Relaxed structures: Si/Si0.75Ge0.25 on Si0.6875Ge0.3125(001)

Each layer is strained to the substrate's lattice, and an alloy is one quasirandom cell.

Bulk Si0.75Ge0.25, strained in its (001) plane (8 Ge and 24 Si atoms), relaxed in r2SCAN+rVV10:
32
Lattice="7.7782 0 0 0 7.7782 0 0 0 10.9296" pbc="T T T"
Si 0.004 0.008 0.689
Si 3.885 0.003 0.684
Si 0.024 3.883 0.663
Si 3.866 3.887 0.658
Si 5.826 0.024 2.026
Si 1.948 3.892 2.032
Ge 5.83 3.864 2.018
Si 1.952 7.775 2.039
Si 1.972 1.944 3.374
Si 5.805 1.924 3.399
Si 1.949 5.835 3.396
Ge 5.83 5.855 3.424
Ge 0.003 1.936 4.734
Si 3.884 1.96 4.756
Si 0.031 5.841 4.764
Si 3.857 5.817 4.783
Ge 0.025 3.906 6.147
Si 3.864 3.882 6.127
Ge 3.885 0.006 6.155
Ge 0.004 7.76 6.176
Si 1.949 0.024 7.544
Si 1.972 3.865 7.522
Ge 5.804 3.893 7.539
Si 5.829 7.775 7.56
Si 1.949 1.944 8.889
Si 5.831 1.925 8.914
Ge 1.953 5.834 8.895
Si 5.827 5.854 8.922
Si 0.01 1.942 10.246
Si 3.88 1.938 10.251
Si 3.907 5.841 10.277
Si 7.762 5.837 10.272

A superlattice of the two layers (11 Ge and 85 Si atoms), relaxed in r2SCAN:
96
Lattice="7.7782 0 0 0 7.7782 0 0 0 32.5328" pbc="T T T"
Si 3.878 0.001 0.661
Si 0.006 3.908 0.673
Si 3.884 3.886 0.652
Si 0.011 7.758 0.682
Si 1.949 0.001 2.022
Si 1.948 3.887 2.013
Si 5.83 3.893 2.001
Si 5.829 7.774 2.002
Si 5.833 1.944 3.347
Si 1.945 1.946 3.362
Si 1.948 5.831 3.36
Si 5.83 5.833 3.354
Si 3.892 1.945 4.702
Si 7.776 1.945 4.7
Si 3.89 5.833 4.705
Si 7.777 5.832 4.7
Si 3.89 0.001 6.048
Si 7.777 0 6.046
Si 3.891 3.888 6.049
Si 7.777 3.889 6.047
Si 1.944 0 7.392
Si 5.834 0 7.394
Si 1.944 3.889 7.392
Si 5.834 3.889 7.394
Si 1.944 1.944 8.739
Si 5.834 1.945 8.738
Si 1.945 5.833 8.739
Si 5.833 5.833 8.738
Si 3.89 1.945 10.085
Si 7.777 1.945 10.083
Si 3.89 5.833 10.084
Si 7.777 5.833 10.083
Si 3.891 0 11.428
Si 7.776 0 11.426
Si 3.89 3.889 11.432
Si 7.777 3.889 11.43
Si 5.835 0.001 12.778
Si 1.943 3.89 12.775
Si 5.835 3.889 12.779
Si 1.943 7.777 12.765
Si 1.943 1.939 14.109
Si 5.835 1.944 14.127
Si 1.941 5.84 14.116
Si 5.836 5.834 14.125
Si 0.009 1.939 15.466
Si 3.879 1.941 15.46
Si 0.004 5.84 15.472
Si 3.884 5.838 15.458
Si 0.003 0.004 16.83
Si 0.029 3.886 16.8
Si 3.859 3.892 16.789
Si 3.885 7.777 16.81
Ge 5.828 3.87 18.148
Si 5.822 0.018 18.158
Si 1.949 3.893 18.172
Si 1.955 7.775 18.172
Si 1.974 1.943 19.508
Si 5.802 1.924 19.527
Si 1.95 5.836 19.533
Ge 5.828 5.855 19.563
Ge 0.001 1.936 20.867
Si 3.885 1.961 20.893
Si 0.032 5.842 20.901
Si 3.856 5.817 20.923
Ge 3.886 0.007 22.294
Ge 0.026 3.907 22.286
Si 3.864 3.881 22.266
Ge 0.003 7.76 22.317
Si 1.95 0.025 23.686
Si 1.973 3.864 23.664
Ge 5.803 3.893 23.682
Si 5.829 7.776 23.704
Si 1.949 1.945 25.033
Ge 1.953 5.834 25.039
Si 5.83 1.924 25.06
Si 5.826 5.855 25.068
Si 0.011 1.942 26.389
Si 3.879 1.938 26.396
Si 3.906 5.841 26.425
Si 7.762 5.837 26.417
Si 0.024 3.882 27.738
Si 3.866 3.885 27.735
Si 0.005 0.009 27.761
Si 3.884 0.005 27.762
Si 5.83 0.026 29.098
Si 1.948 3.892 29.109
Ge 5.831 3.862 29.097
Si 1.948 7.775 29.118
Si 1.969 1.946 30.453
Si 5.809 1.92 30.481
Si 1.944 5.833 30.475
Ge 5.835 5.86 30.497
Ge 0.006 1.939 31.834
Si 3.882 1.941 31.834
Si 0.03 5.837 31.855
Si 3.86 5.836 31.853
